Relaxed surfaces of CeHf7O16 (P1)

Miller indices refer to the conventional cell with roughly a = 7.2 Å, b = 7.3 Å, c = 7.4 Å, alpha = 60.3°, beta = 60.7°, gamma = 89.6°. A slab's termination, or an adsorbate's site, needn't be the most stable one. Unless it was free, the lattice is the bulk crystal's, which may come from another functional.

A (010) slab (4 Ce, 28 Hf and 64 O atoms), relaxed in r2SCAN with the first 50 atoms held:
96
Lattice="7.3235 0 0 -0.3276 12.5281 0 0 0 27.5861" pbc="T T F"
O 4.555 3.806 9.793
O 0.729 10.07 9.793
O 1.949 0.625 9.975
O 5.447 6.889 9.975
O 5.618 0.967 10.088
O 1.793 7.231 10.088
Ce 3.733 1.947 10.743
Ce -0.092 8.211 10.743
O 1.788 3.132 10.783
Hf 1.75 5.135 10.759
O 5.285 9.396 10.783
Hf 5.248 11.399 10.759
Hf 0.21 1.715 10.886
Hf 3.708 7.979 10.886
Hf 5.66 5.032 10.978
Hf 1.834 11.296 10.978
O 3.609 5.902 11.426
O -0.217 12.166 11.426
O 6.24 3.085 11.751
O 0.113 6.038 11.752
O 2.415 9.349 11.751
O 3.611 12.302 11.752
O 3.717 2.608 12.773
O -0.108 8.872 12.773
O 0.977 1.545 12.877
O 4.474 7.809 12.877
O 2.01 4.769 13.063
O 5.487 5.14 13.116
O 5.508 11.033 13.063
O 1.661 11.404 13.116
O 5.663 0.978 13.626
O 1.837 7.242 13.626
Hf 3.611 5.997 13.695
Hf -0.214 12.261 13.695
Hf 5.504 3.019 13.826
Hf 0.203 5.875 13.844
Hf 1.678 9.283 13.826
Hf 3.701 12.139 13.844
Hf 2.075 2.856 13.987
Hf 5.572 9.12 13.987
O 0.069 3.789 14.353
O 3.567 10.053 14.353
O 2.811 0.955 14.786
O 3.875 4.059 14.795
O 6.309 7.219 14.786
O 0.05 10.323 14.795
O 0.199 0.479 15.6
O 3.697 6.743 15.6
O 0.966 5.764 15.796
O 4.464 12.028 15.796
O 0.02 0.744 6.762
O 4.221 12.023 6.911
O 0.615 5.958 6.991
O 1.968 3.089 7.053
O 1.885 9.049 7.103
O 5.396 9.39 7.15
O 5.71 3.827 7.206
O 3.885 6.256 7.227
O 1.584 11.543 7.586
Hf 3.425 10.405 7.702
Hf 1.683 1.117 7.836
Hf 0.289 4.142 7.774
Hf 5.742 0.701 7.903
Hf 3.815 3.912 7.858
Hf 1.938 7.1 7.929
Hf 5.256 7.541 7.946
Hf 0.093 10.125 7.868
O 3.816 1.829 8.223
O -0.092 8.082 8.399
O 0.193 2.15 8.825
O 2.319 5.045 8.795
O 3.67 8.401 8.808
O 6.115 11.489 8.789
O -0.112 4.807 9.627
O 3.455 11.032 9.6
O 5.69 2.647 16.028
O 1.943 2.964 16.035
O 1.869 8.845 15.979
O 5.508 9.198 16.1
Hf 1.946 0.86 16.743
Hf 3.849 3.758 16.832
Ce 0.122 3.855 16.804
Hf 5.496 7.189 16.782
Hf 0.155 9.89 16.77
Hf 2.174 6.999 16.938
Hf 5.854 0.586 17.122
O 1.721 11.361 17.054
O 5.54 5.114 17.185
Ce 3.817 10.404 17.181
O 3.698 1.871 17.507
O 0.02 7.884 17.555
O 6.405 11.305 17.599
O 2.568 5.064 17.702
O 0.317 1.754 17.777
O 3.875 7.891 17.844
O 4.178 12.016 18.324

A (010) slab (4 Ce, 28 Hf and 64 O atoms), relaxed in r2SCAN with the first 31 atoms held:
96
Lattice="7.3235 0 0 -0.3276 12.5281 0 0 0 27.5861" pbc="T T F"
O 0.02 0.744 6.762
O 4.221 12.023 6.911
O 0.615 5.958 6.991
O 1.968 3.089 7.053
O 1.885 9.049 7.103
O 5.396 9.39 7.15
O 5.71 3.827 7.206
O 3.885 6.256 7.227
O 1.584 11.543 7.586
Hf 3.425 10.405 7.702
Hf 1.683 1.117 7.836
Hf 0.289 4.142 7.774
Hf 5.742 0.701 7.903
Hf 3.815 3.912 7.858
Hf 1.938 7.1 7.929
Hf 5.256 7.541 7.946
Hf 0.093 10.125 7.868
O 3.816 1.829 8.223
O -0.092 8.082 8.399
O 0.193 2.15 8.825
O 2.319 5.045 8.795
O 3.67 8.401 8.808
O 6.115 11.489 8.789
O -0.112 4.807 9.627
O 3.455 11.032 9.6
O 4.555 3.806 9.793
O 0.729 10.07 9.793
O 1.949 0.625 9.975
O 5.447 6.889 9.975
O 5.618 0.967 10.088
O 1.793 7.231 10.088
Ce 3.757 1.932 10.699
O 5.294 9.362 10.734
Hf 1.697 5.118 10.794
Ce -0.068 8.203 10.771
Hf 5.253 11.384 10.759
Hf 0.193 1.713 10.909
O 1.775 3.121 10.851
Hf 3.691 7.993 10.905
Hf 5.647 5.023 11.013
Hf 1.806 11.32 11.015
O 3.578 5.9 11.433
O -0.199 12.153 11.418
O 3.585 12.302 11.73
O 6.259 3.127 11.759
O 0.087 6.042 11.791
O 2.389 9.349 11.763
O 3.712 2.616 12.751
O -0.124 8.822 12.812
O 1.007 1.497 12.899
O 4.401 7.84 12.909
O 5.474 10.952 12.887
O 1.966 4.756 13.106
O 5.458 5.141 13.14
O 1.634 11.405 13.146
O 5.722 1.029 13.43
Hf 3.58 5.974 13.679
O 1.814 7.224 13.71
Hf -0.291 12.24 13.727
Hf 1.699 9.292 13.85
Hf 3.776 12.154 13.792
Hf 2.055 2.836 13.949
Hf 5.479 3.005 13.859
Hf 0.156 5.865 13.91
Hf 5.522 9.158 13.993
O 0.004 3.789 14.412
O 3.55 10.138 14.434
O 3.869 4.063 14.803
O 6.205 7.209 14.809
O 0.039 10.27 14.787
O 3.097 0.986 14.91
O 5.194 11.891 15.268
O 0.524 0.489 15.535
O 3.682 6.603 15.628
O 0.817 5.759 15.867
O 1.935 2.972 15.992
O 1.901 8.91 15.975
O 5.66 2.532 16.053
O 5.463 9.19 16.09
Hf 6.192 0.534 16.824
Hf 2.299 0.933 16.85
Ce 0.115 3.783 16.837
Hf 5.464 7.164 16.769
Hf 0.123 9.912 16.791
Hf 3.769 3.939 16.893
Hf 2.113 7.023 16.922
Ce 3.755 10.406 16.883
O 1.652 11.288 17.174
O 5.527 5.125 17.252
O 3.854 12.506 17.333
O 0.021 7.933 17.519
O 0.375 1.708 17.747
O 6.198 11.222 17.677
O 2.464 5.185 17.759
O 3.821 7.971 17.768
O 3.4 2.327 17.88

A (010) slab with H2O added as an adsorbate (4 Ce, 2 H, 28 Hf and 65 O atoms), relaxed in r2SCAN with the first 31 atoms held:
99
Lattice="7.3235 0 0 -0.3276 12.5281 0 0 0 27.5861" pbc="T T F"
O 0.02 0.744 6.762
O 4.221 12.023 6.911
O 0.615 5.958 6.991
O 1.968 3.089 7.053
O 1.885 9.049 7.103
O 5.396 9.39 7.15
O 5.71 3.827 7.206
O 3.885 6.256 7.227
O 1.584 11.543 7.586
Hf 3.425 10.405 7.702
Hf 1.683 1.117 7.836
Hf 0.289 4.142 7.774
Hf 5.742 0.701 7.903
Hf 3.815 3.912 7.858
Hf 1.938 7.1 7.929
Hf 5.256 7.541 7.946
Hf 0.093 10.125 7.868
O 3.816 1.829 8.223
O -0.092 8.082 8.399
O 0.193 2.15 8.825
O 2.319 5.045 8.795
O 3.67 8.401 8.808
O 6.115 11.489 8.789
O -0.112 4.807 9.627
O 3.455 11.032 9.6
O 4.555 3.806 9.793
O 0.729 10.07 9.793
O 1.949 0.625 9.975
O 5.447 6.889 9.975
O 5.618 0.967 10.088
O 1.793 7.231 10.088
Ce 3.755 1.929 10.693
O 5.293 9.362 10.735
Hf 1.698 5.116 10.793
Ce -0.068 8.204 10.769
Hf 5.251 11.384 10.761
Hf 0.191 1.709 10.911
O 1.775 3.118 10.855
Hf 3.69 7.995 10.903
Hf 5.649 5.023 11.01
Hf 1.799 11.322 11.024
O 3.58 5.903 11.43
O -0.202 12.15 11.42
O 3.58 12.299 11.738
O 6.274 3.135 11.756
O 0.091 6.046 11.786
O 2.385 9.349 11.766
O 3.725 2.653 12.728
O -0.127 8.808 12.817
O 1 1.495 12.904
O 4.397 7.843 12.91
O 5.472 10.946 12.891
O 1.97 4.765 13.1
O 5.468 5.147 13.133
O 1.62 11.398 13.154
O 5.72 1.035 13.404
Hf 3.584 5.976 13.67
O 1.817 7.226 13.712
Hf 5.49 3.005 13.85
Hf 1.693 9.296 13.849
Hf -0.306 12.245 13.756
Hf 3.788 12.154 13.803
Hf 2.069 2.833 13.926
Hf 0.158 5.87 13.899
Hf 5.52 9.155 13.992
O 0.014 3.788 14.406
O 3.544 10.142 14.448
O 3.89 4.074 14.791
O 6.199 7.197 14.812
O 0.03 10.259 14.795
O 3.082 1.015 14.856
O 5.225 11.927 15.257
O 0.53 0.49 15.566
O 3.676 6.585 15.634
O 0.817 5.756 15.861
O 1.976 2.981 15.975
O 1.894 8.899 15.981
O 5.665 2.532 16.055
O 5.44 9.173 16.085
Hf 2.267 0.919 16.798
Ce 0.133 3.773 16.806
Hf 5.456 7.153 16.766
Hf 0.101 9.897 16.797
Hf 6.175 0.523 16.912
Hf 3.777 3.954 16.866
Hf 2.105 7.015 16.919
Ce 3.722 10.369 16.88
O 1.603 11.264 17.197
O 3.771 12.471 17.199
O 5.518 5.117 17.261
O 0.01 7.915 17.52
O 0.471 1.742 17.735
O 6.144 11.177 17.68
O 2.461 5.17 17.753
O 3.809 7.958 17.772
O 3.411 2.332 17.909
H 4.551 1.74 18.664
O 5.438 1.258 18.9
H 6.044 1.838 19.37

A (010) slab with H2O added as an adsorbate (4 Ce, 2 H, 28 Hf and 65 O atoms), relaxed in r2SCAN with the first 31 atoms held:
99
Lattice="7.3235 0 0 -0.3276 12.5281 0 0 0 27.5861" pbc="T T F"
O 0.02 0.744 6.762
O 4.221 12.023 6.911
O 0.615 5.958 6.991
O 1.968 3.089 7.053
O 1.885 9.049 7.103
O 5.396 9.39 7.15
O 5.71 3.827 7.206
O 3.885 6.256 7.227
O 1.584 11.543 7.586
Hf 3.425 10.405 7.702
Hf 1.683 1.117 7.836
Hf 0.289 4.142 7.774
Hf 5.742 0.701 7.903
Hf 3.815 3.912 7.858
Hf 1.938 7.1 7.929
Hf 5.256 7.541 7.946
Hf 0.093 10.125 7.868
O 3.816 1.829 8.223
O -0.092 8.082 8.399
O 0.193 2.15 8.825
O 2.319 5.045 8.795
O 3.67 8.401 8.808
O 6.115 11.489 8.789
O -0.112 4.807 9.627
O 3.455 11.032 9.6
O 4.555 3.806 9.793
O 0.729 10.07 9.793
O 1.949 0.625 9.975
O 5.447 6.889 9.975
O 5.618 0.967 10.088
O 1.793 7.231 10.088
Ce 3.757 1.929 10.697
O 5.292 9.365 10.743
Hf 1.698 5.116 10.794
Ce -0.068 8.204 10.768
Hf 5.251 11.386 10.763
Hf 0.193 1.707 10.909
O 1.776 3.118 10.856
Hf 3.688 7.996 10.902
Hf 5.651 5.022 11.01
Hf 1.8 11.322 11.024
O 3.58 5.901 11.428
O -0.203 12.152 11.419
O 3.582 12.299 11.736
O 6.269 3.127 11.757
O 0.093 6.045 11.787
O 2.383 9.348 11.765
O 3.724 2.643 12.738
O -0.129 8.81 12.814
O 0.994 1.498 12.908
O 4.398 7.837 12.904
O 5.474 10.958 12.903
O 1.971 4.763 13.101
O 5.471 5.144 13.132
O 1.617 11.401 13.153
O 5.716 1.029 13.431
Hf 3.583 5.979 13.663
O 1.817 7.226 13.713
Hf 3.78 12.149 13.809
Hf -0.306 12.25 13.762
Hf 2.066 2.832 13.935
Hf 5.495 3.003 13.852
Hf 0.161 5.868 13.905
Hf 1.684 9.297 13.851
Hf 5.515 9.156 13.983
O 0.022 3.783 14.412
O 3.54 10.129 14.431
O 3.891 4.084 14.781
O 6.197 7.197 14.808
O 0.017 10.272 14.79
O 3.052 1.004 14.852
O 5.149 11.923 15.311
O 0.493 0.496 15.572
O 3.673 6.564 15.639
O 0.814 5.756 15.868
O 2 2.986 15.992
O 1.88 8.899 15.97
O 5.649 2.557 16.054
O 5.437 9.174 16.071
Hf 2.222 0.888 16.775
Ce 0.137 3.766 16.82
Hf 3.795 4.013 16.837
Hf 5.457 7.17 16.765
Hf 0.085 9.907 16.792
Hf 2.101 7.032 16.915
Ce 3.743 10.406 16.87
Hf 6.136 0.557 16.991
O 1.578 11.277 17.162
O 3.726 12.496 17.242
O 5.518 5.131 17.253
O 0.002 7.924 17.52
O 0.508 1.754 17.728
O 2.472 5.182 17.75
O 6.111 11.164 17.683
O 3.807 7.965 17.761
O 3.397 2.363 17.948
H 4.201 1.96 18.455
O 5.48 1.349 18.814
H 6.14 1.754 19.38

A (010) slab with H2O added as an adsorbate (4 Ce, 2 H, 28 Hf and 65 O atoms), relaxed in r2SCAN with the first 25 atoms held:
99
Lattice="7.3235 0 0 -0.3276 12.5281 0 0 0 27.5861" pbc="T T F"
O 4.178 12.016 6.762
O 3.875 7.891 7.242
O 0.317 1.754 7.309
O 2.568 5.064 7.385
O 0.02 7.884 7.531
O 6.405 11.305 7.487
O 3.698 1.871 7.579
O 5.54 5.114 7.901
Ce 3.817 10.404 7.906
Hf 5.854 0.586 7.964
O 1.721 11.361 8.032
Hf 2.174 6.999 8.148
Hf 1.946 0.86 8.343
Hf 3.849 3.758 8.254
Ce 0.122 3.855 8.282
Hf 5.496 7.189 8.304
Hf 0.155 9.89 8.316
O 5.508 9.198 8.986
O 5.69 2.647 9.058
O 1.943 2.964 9.051
O 1.869 8.845 9.107
O 0.966 5.764 9.29
O 4.464 12.028 9.29
O 0.199 0.479 9.486
O 3.697 6.743 9.486
O 2.772 0.951 10.283
O 3.855 4.065 10.279
O 6.256 7.211 10.273
O 0.055 10.329 10.289
O 0.02 3.806 10.701
O 3.573 10.07 10.747
Hf 2.031 2.846 11.14
Hf 5.518 9.15 11.07
Hf 5.478 2.991 11.231
Hf 0.176 5.885 11.191
Hf 1.713 9.291 11.215
Hf 3.683 12.121 11.213
O 5.638 0.975 11.431
Hf 3.583 6.002 11.395
O 1.828 7.246 11.448
Hf -0.228 12.301 11.368
O 5.458 5.132 11.94
O 1.979 4.77 11.999
O 5.52 11.05 12.028
O 1.654 11.418 11.957
O 0.903 1.559 12.198
O 4.445 7.82 12.181
O 3.694 2.591 12.325
O -0.12 8.865 12.265
O 0.083 6.067 13.292
O 2.367 9.343 13.345
O 3.613 12.317 13.325
O 6.145 3.057 13.371
O 3.573 5.929 13.617
O -0.185 12.179 13.679
Hf 5.61 5.031 14.051
Hf 1.838 11.352 14.082
Hf 0.209 1.724 14.244
O 1.771 3.118 14.226
Hf 3.71 8.001 14.153
Hf 1.702 5.12 14.256
Ce -0.015 8.222 14.275
O 5.312 9.388 14.261
Hf 5.266 11.399 14.274
Ce 3.793 1.971 14.422
O 5.651 0.921 15.016
O 1.857 7.195 15.027
O 5.44 6.888 15.097
O 1.996 0.66 15.159
O 4.373 3.972 15.304
O 0.718 10.117 15.271
O 7.166 4.746 15.363
O 3.47 11.023 15.445
O 0.168 2.123 16.31
O 2.193 5.036 16.275
O 3.704 8.411 16.256
O 6.076 11.453 16.304
O -0.081 8.106 16.61
O 3.879 1.856 16.865
Hf 1.925 7.079 17.13
Hf 5.288 7.511 17.1
Hf 5.777 0.678 17.178
Hf 0.272 4.166 17.249
Hf 0.101 10.117 17.185
Hf 3.772 3.991 17.254
Hf 3.441 10.347 17.324
Hf 1.728 1.113 17.367
O 1.614 11.498 17.466
O 5.691 3.887 17.845
O 3.857 6.223 17.804
O 5.416 9.346 17.932
O 1.947 3.157 18.004
O 0.505 6.012 18.034
O 1.905 9.026 17.956
O 4.225 11.985 18.212
O 0.02 0.67 18.358
H 3.532 0.215 19.058
O 2.771 0.846 19.333
H 2.196 0.38 19.949

A (010) slab with H2O added as an adsorbate (4 Ce, 2 H, 28 Hf and 65 O atoms), relaxed in r2SCAN with the first 25 atoms held:
99
Lattice="7.3235 0 0 -0.3276 12.5281 0 0 0 27.5861" pbc="T T F"
O 4.178 12.016 6.762
O 3.875 7.891 7.242
O 0.317 1.754 7.309
O 2.568 5.064 7.385
O 0.02 7.884 7.531
O 6.405 11.305 7.487
O 3.698 1.871 7.579
O 5.54 5.114 7.901
Ce 3.817 10.404 7.906
Hf 5.854 0.586 7.964
O 1.721 11.361 8.032
Hf 2.174 6.999 8.148
Hf 1.946 0.86 8.343
Hf 3.849 3.758 8.254
Ce 0.122 3.855 8.282
Hf 5.496 7.189 8.304
Hf 0.155 9.89 8.316
O 5.508 9.198 8.986
O 5.69 2.647 9.058
O 1.943 2.964 9.051
O 1.869 8.845 9.107
O 0.966 5.764 9.29
O 4.464 12.028 9.29
O 0.199 0.479 9.486
O 3.697 6.743 9.486
O 2.775 0.945 10.278
O 3.86 4.074 10.274
O 6.24 7.195 10.28
O 0.065 10.336 10.284
O 0.022 3.818 10.705
O 3.566 10.069 10.741
Hf 2.038 2.864 11.13
Hf 5.493 9.142 11.072
Hf 5.476 2.994 11.216
Hf 0.186 5.887 11.197
Hf 1.715 9.292 11.208
Hf 3.696 12.123 11.219
O 5.642 0.971 11.426
Hf 3.59 6.031 11.412
O 1.822 7.25 11.44
Hf -0.233 12.287 11.364
O 2.006 4.783 12.01
O 5.444 5.133 11.956
O 5.52 11.03 12.014
O 1.661 11.415 11.968
O 0.908 1.569 12.173
O 4.446 7.826 12.234
O -0.132 8.863 12.235
O 3.698 2.568 12.292
O 6.125 3.051 13.343
O 0.097 6.029 13.304
O 2.353 9.304 13.357
O 3.649 12.283 13.354
O -0.224 12.205 13.643
O 3.577 5.952 13.677
Hf 5.62 5.024 14.051
Hf 1.852 11.322 14.071
Hf 0.197 1.731 14.178
O 1.797 3.129 14.208
Ce -0.037 8.244 14.226
Hf 1.717 5.126 14.315
Hf 3.693 7.993 14.264
O 5.284 9.379 14.332
Hf 5.289 11.405 14.346
Ce 3.786 1.955 14.376
O 1.77 7.213 15.001
O 2 0.622 15.079
O 5.64 0.986 15.05
O 5.528 6.859 15.125
O 0.633 10.18 15.219
O 4.35 3.978 15.305
O 7.182 4.635 15.348
O 3.445 10.878 15.463
O 0.287 2.121 16.211
O 6.062 11.557 16.311
O 2.195 5.151 16.427
O 3.64 8.037 16.439
O -0.062 8.22 16.574
O 3.708 1.821 16.783
Hf 1.672 7.227 17.123
Hf 1.72 1.089 17.233
Hf 3.784 3.907 17.243
Hf 0.211 4.064 17.24
Hf 5.468 7.34 17.157
Hf 0.063 10.242 17.156
Hf 5.742 0.881 17.258
Hf 3.503 10.386 17.388
O 1.603 11.587 17.444
O 5.733 3.215 17.743
O -0.009 6.045 17.785
O 1.84 9.165 17.902
O 5.406 9.315 17.876
O 4.489 5.734 17.976
O 1.925 3.152 18.054
O 4.208 12.08 18.137
O 0.053 0.747 18.338
H 3.459 6.172 18.717
O 2.526 6.643 19.042
H 2.024 6.073 19.631

A (010) slab with H2O added as an adsorbate (4 Ce, 2 H, 28 Hf and 65 O atoms), relaxed in r2SCAN with the first 25 atoms held:
99
Lattice="7.3235 0 0 -0.3276 12.5281 0 0 0 27.5861" pbc="T T F"
O 4.178 12.016 6.762
O 3.875 7.891 7.242
O 0.317 1.754 7.309
O 2.568 5.064 7.385
O 0.02 7.884 7.531
O 6.405 11.305 7.487
O 3.698 1.871 7.579
O 5.54 5.114 7.901
Ce 3.817 10.404 7.906
Hf 5.854 0.586 7.964
O 1.721 11.361 8.032
Hf 2.174 6.999 8.148
Hf 1.946 0.86 8.343
Hf 3.849 3.758 8.254
Ce 0.122 3.855 8.282
Hf 5.496 7.189 8.304
Hf 0.155 9.89 8.316
O 5.508 9.198 8.986
O 5.69 2.647 9.058
O 1.943 2.964 9.051
O 1.869 8.845 9.107
O 0.966 5.764 9.29
O 4.464 12.028 9.29
O 0.199 0.479 9.486
O 3.697 6.743 9.486
O 2.768 0.946 10.285
O 3.855 4.071 10.273
O 6.257 7.208 10.273
O 0.059 10.327 10.29
O 0.02 3.811 10.698
O 3.574 10.068 10.756
Hf 2.024 2.853 11.126
Hf 5.523 9.148 11.078
Hf 5.483 2.994 11.213
Hf 0.178 5.895 11.2
Hf 1.709 9.289 11.219
Hf 3.688 12.115 11.221
O 5.64 0.978 11.429
Hf 3.584 6.005 11.395
O 1.829 7.243 11.446
Hf -0.224 12.294 11.368
O 5.454 5.128 11.945
O 1.98 4.769 11.999
O 5.532 11.048 12.028
O 1.654 11.413 11.97
O 0.898 1.567 12.189
O 4.446 7.813 12.18
O 3.693 2.592 12.295
O -0.12 8.856 12.277
O 0.078 6.062 13.304
O 2.365 9.329 13.345
O 3.639 12.308 13.329
O 6.128 3.047 13.364
O 3.563 5.927 13.629
O -0.184 12.199 13.679
Hf 5.616 5.047 14.057
Hf 1.842 11.316 14.101
Hf 0.206 1.734 14.21
O 1.773 3.113 14.216
Hf 3.696 7.992 14.155
Hf 1.689 5.12 14.259
Ce -0.017 8.275 14.324
O 5.294 9.39 14.269
Hf 5.29 11.397 14.309
Ce 3.822 1.983 14.355
O 5.653 0.943 15.027
O 1.812 7.175 15.042
O 2.029 0.669 15.109
O 5.45 6.892 15.096
O 4.38 3.968 15.303
O 0.722 10.117 15.285
O 7.157 4.694 15.379
O 3.487 11.024 15.452
O 3.649 8.372 16.228
O 0.225 2.052 16.318
O 2.182 5.012 16.278
O 6.121 11.5 16.337
O -0.11 8.102 16.715
O 3.843 1.819 16.811
Hf 1.873 7.104 17.135
Hf 5.237 7.511 17.094
Hf 5.733 0.708 17.16
Hf 1.842 1.097 17.182
Hf 3.783 4.014 17.25
Hf 0.307 4.126 17.265
Hf 3.444 10.376 17.347
Hf 0.079 10.134 17.408
O 1.634 11.608 17.453
O 5.712 3.762 17.813
O 3.875 6.166 17.8
O 1.921 9.049 17.949
O 5.257 9.323 17.932
O 2.012 3.09 18.018
O 0.541 5.944 18.069
O 4.241 12.04 18.162
O 0.064 0.8 18.444
H -0.228 12.491 18.994
O -0.242 10.872 19.261
H 6.252 10.609 19.668

A (010) slab (4 Ce, 28 Hf and 64 O atoms), relaxed in r2SCAN with the first 25 atoms held:
96
Lattice="7.3235 0 0 -0.3276 12.5281 0 0 0 27.5861" pbc="T T F"
O 4.178 12.016 6.762
O 3.875 7.891 7.242
O 0.317 1.754 7.309
O 2.568 5.064 7.385
O 0.02 7.884 7.531
O 6.405 11.305 7.487
O 3.698 1.871 7.579
O 5.54 5.114 7.901
Ce 3.817 10.404 7.906
Hf 5.854 0.586 7.964
O 1.721 11.361 8.032
Hf 2.174 6.999 8.148
Hf 1.946 0.86 8.343
Hf 3.849 3.758 8.254
Ce 0.122 3.855 8.282
Hf 5.496 7.189 8.304
Hf 0.155 9.89 8.316
O 5.508 9.198 8.986
O 5.69 2.647 9.058
O 1.943 2.964 9.051
O 1.869 8.845 9.107
O 0.966 5.764 9.29
O 4.464 12.028 9.29
O 0.199 0.479 9.486
O 3.697 6.743 9.486
O 2.773 0.951 10.281
O 3.857 4.068 10.277
O 6.255 7.21 10.276
O 0.054 10.326 10.29
O 0.02 3.808 10.701
O 3.572 10.067 10.747
Hf 2.032 2.851 11.136
Hf 5.517 9.148 11.073
Hf 5.479 2.993 11.224
Hf 0.179 5.887 11.194
Hf 1.712 9.289 11.216
Hf 3.684 12.119 11.213
O 5.639 0.975 11.433
Hf 3.585 6.005 11.398
O 1.828 7.247 11.448
Hf -0.231 12.292 11.364
O 5.459 5.134 11.944
O 1.982 4.775 11.994
O 5.515 11.048 12.025
O 1.655 11.414 11.956
O 0.899 1.556 12.182
O 4.443 7.821 12.188
O 3.697 2.589 12.314
O -0.122 8.864 12.273
O 0.087 6.066 13.299
O 3.613 12.315 13.326
O 6.14 3.061 13.366
O 2.363 9.338 13.351
O 3.57 5.928 13.623
O -0.187 12.174 13.668
Hf 5.612 5.038 14.059
Hf 1.84 11.34 14.08
Hf 0.201 1.726 14.206
O 1.772 3.116 14.191
Hf 3.709 8 14.164
Hf 1.702 5.114 14.267
Ce -0.013 8.222 14.286
O 5.314 9.391 14.272
Hf 5.269 11.401 14.289
Ce 3.802 1.973 14.402
O 5.652 0.934 15.017
O 1.859 7.181 15.048
O 1.988 0.656 15.138
O 5.433 6.896 15.1
O 4.377 3.97 15.304
O 0.728 10.11 15.284
O 7.164 4.758 15.381
O 3.467 11.036 15.454
O 0.214 2.158 16.255
O 2.187 4.992 16.291
O 3.691 8.428 16.263
O 6.103 11.475 16.293
O -0.089 8.099 16.624
O 3.841 1.858 16.842
Hf 1.923 7.091 17.149
Hf 5.27 7.534 17.1
Hf 5.743 0.677 17.196
Hf 0.092 10.122 17.2
Hf 1.696 1.119 17.259
Hf 3.773 3.974 17.253
Hf 0.287 4.156 17.267
Hf 3.424 10.393 17.35
O 1.595 11.543 17.491
O 5.696 3.859 17.832
O 3.853 6.227 17.798
O 5.419 9.371 17.926
O 1.883 9.041 17.961
O 1.961 3.087 18.051
O 0.538 5.991 18.059
O 4.215 12.011 18.173
O 0.027 0.733 18.32
